Relaxed structures from a DFT study of interstitial O in amorphous In-Ga-Zn oxide (In:Ga:Zn = 3:2:1)

They can include metastable forms and reference structures, such as a clean host or a free molecule. Learned potentials proposed many of the starting structures, and made any amorphous part.

A periodic cell (Ga24In36O103Zn12, charge -2), relaxed in HSE06:
175
Lattice="13.0706 0 0 0 13.0706 0 0 0 13.0706" pbc="T T T"
In 2.086 12.801 0.035
Ga 11.001 2.074 0.103
O 6.984 12.186 0.131
Ga 5.379 11.234 0.315
O 10.321 11.955 0.455
Zn 8.183 2.451 0.661
O 8.653 9.16 0.681
In 12.237 11.252 0.718
O 6.292 1.731 0.832
O 10.261 3.656 0.8
O 0.659 2.96 0.869
Zn 0.475 8.451 0.94
O 3.251 1.314 1.003
O 4.558 3.982 1.106
Ga 7.865 5.831 1.109
O 3.803 11.713 1.156
Zn 4.628 5.926 1.271
In 10.401 8.052 1.344
O 5.803 9.713 1.293
Ga 0.058 5.32 1.51
O 6.495 6.897 1.537
In 2.602 3.431 1.594
O 7.685 4.096 1.581
O 0.934 12.085 1.595
O 11.442 1.235 1.661
O 9.652 6.044 1.683
Ga 7.132 0.032 1.796
O 11.746 9.527 1.822
O 1.829 5.366 1.987
O 12.362 6.983 2.073
In 3.828 9.501 2.171
O 8.473 1.249 2.277
Ga 4.104 0.322 2.374
O 1.746 8.979 2.385
In 10.02 12.816 2.412
In 6.032 3.311 2.483
Ga 10.277 4.4 2.541
O 4.081 7.37 2.533
In 7.728 9.7 2.465
O 8.258 11.652 2.452
In 12.872 2.299 2.717
O 12.149 4.31 2.764
O 5.718 12.563 2.869
Zn 2.268 6.906 3.127
O 11.627 11.698 3.155
O 4.754 1.901 3.266
O 9.714 8.649 3.388
Ga 1.217 12.383 3.375
O 1.706 2.973 3.503
O 5.135 4.954 3.575
O 2.874 0.054 3.726
In 5.937 6.942 3.749
Ga 11.191 9.944 3.712
Ga 12.257 7 3.953
O 6.776 8.811 3.954
O 0.184 0.742 4.074
O 9.907 3.536 4.1
Ga 1.168 9.418 4.135
O 4.107 10.214 4.06
Zn 8.829 1.907 4.193
O 7.852 6.065 4.184
O 12.507 8.778 4.395
O 0.733 6.251 4.508
O 9.748 0.197 4.593
O 7.059 2.78 4.564
Ga 9.165 7.271 4.632
Zn 1.114 4.368 4.741
O 10.771 6.268 4.742
O 1.057 11.121 4.662
Zn 2.357 1.625 4.774
In 5.513 11.538 4.758
Ga 5.547 1.777 4.926
O 2.284 8.2 4.933
In 11.801 12.706 5.137
Ga 4.412 4.527 5.187
O 10.813 10.698 5.444
Zn 7.505 4.631 5.539
O 7.378 10.957 5.487
O 4.057 2.712 5.586
O 2.785 5.23 5.559
Zn 3.902 8.917 5.705
O 5.35 7.515 5.789
O 5.785 0.266 5.871
O 12.789 3.666 5.902
In 10.827 4.413 5.917
Ga 1.887 6.787 6.123
In 6.806 9.026 6.127
In 9.108 11.726 6.122
O 8.646 8.044 6.182
O 5.746 4.863 6.384
O 11.44 1.396 6.496
O 1.758 1.633 6.637
O 4.967 10.335 6.567
O 8.957 4.545 6.793
O 12.633 12.074 6.949
Ga 0.025 2.162 6.971
O 8.793 0.365 7.363
O 3.209 7.621 7.363
In 11.899 10.147 7.495
In 1.481 11.759 7.539
In 3.518 2.676 7.595
In 4.763 6.243 7.595
O 0.786 6.682 7.551
In 6.778 0.612 7.744
O 0.958 9.762 7.747
O 11.174 8.247 7.769
O 9.727 10.64 7.915
Ga 10.411 1.15 7.971
O 5.602 2.271 8.064
O 11.289 4.914 8.085
In 9.185 8.536 8.135
Zn 12.079 6.657 8.225
Ga 4.804 11.023 8.232
O 7.154 9.07 8.257
O 3.375 12.201 8.251
O 3.651 4.615 8.363
O 12.772 2.037 8.799
In 1.741 8.056 8.817
In 9.22 4.891 8.876
O 6.137 12.099 8.854
O 9.883 2.556 9.056
O 2.882 2.241 9.447
O 5.568 6.801 9.416
O 4.614 9.631 9.465
O 1.03 12.433 9.477
O 10.785 0.096 9.553
Ga 6.266 2.973 9.626
O 9.01 7.021 9.611
Ga 6.119 8.54 9.637
In 11.879 3.618 9.732
O 7.355 4.443 9.664
Zn 9.972 11.268 9.728
O 11.915 10.398 9.777
O 7.209 1.401 10.005
In 2.93 0.302 10.107
O 12.727 7.325 10.072
In 3.009 4.227 10.29
In 12.712 0.539 10.453
In 9.197 1.159 10.535
O 2.545 6.371 10.518
O 2.121 9.198 10.486
O 0.702 4.133 10.666
O 10.386 4.642 10.663
In 0.712 10.723 10.816
O 8.513 12.158 10.877
In 6.391 12.641 10.896
O 5.216 3.723 10.988
In 6.276 5.664 11.036
In 11.499 8.734 10.985
O 9.494 9.531 11.007
Ga 3.735 10.094 11.107
O 4.665 0.709 11.314
Ga 8.713 7.749 11.33
O 6.889 8.234 11.324
In 0.584 6.111 11.433
O 2.678 11.607 11.46
O 1.534 1.139 11.602
O 5.385 10.929 11.595
O 12.089 2.222 11.68
Ga 3.143 7.327 12.015
Ga 0.956 2.836 12.093
O 12.986 12.228 12.086
O 2.745 3.532 12.281
O 8.076 5.972 12.297
O 10.381 7.419 12.327
O 4.792 6.434 12.417
O 9.356 1.639 12.468
In 10.345 5.298 12.541
O 12.818 9.518 12.455
In 4.625 2.357 12.613
O 3.911 8.916 12.566
In 8.803 10.955 12.607
O 12.416 5.322 12.898
O 1.563 7.173 12.945
Zn 5.861 8.191 13.041
